Relaxed crystal structures

Ba2SnO4 (P4/mmm), relaxed in r2SCAN:
{"group": "P4/mmm", "cell": {"a": 4.125, "c": 13.504}, "sites": [["Ba", "1c", 0.5, 0.5, 0], ["Ba", "2h", 0.5, 0.5, 0.2982], ["Ba", "1b", 0, 0, 0.5], ["Sn", "2g", 0, 0, 0.1539], ["O", "1a", 0, 0, 0], ["O", "4i", 0, 0.5, 0.1527], ["O", "2g", 0, 0, 0.307], ["O", "1d", 0.5, 0.5, 0.5]]}
